Relaxed structures: Gd3AlO

In Gd3AlO, every Al atom was replaced by Ga or In. Each began in the structure of Gd3AlO, and the atoms and the lattice relaxed within its symmetry.

Gd3GaO (P-4m2), held on the lattice of Gd3AlO, spin-polarized, relaxed in PBEsol:
{"group": "P-4m2", "cell": {"a": 4.726, "c": 4.728}, "sites": [["Ga", "1a", 0, 0, 0], ["Gd", "1b", 0.5, 0.5, 0], ["Gd", "2g", 0, 0.5, 0.5017], ["O", "1c", 0.5, 0.5, 0.5]]}
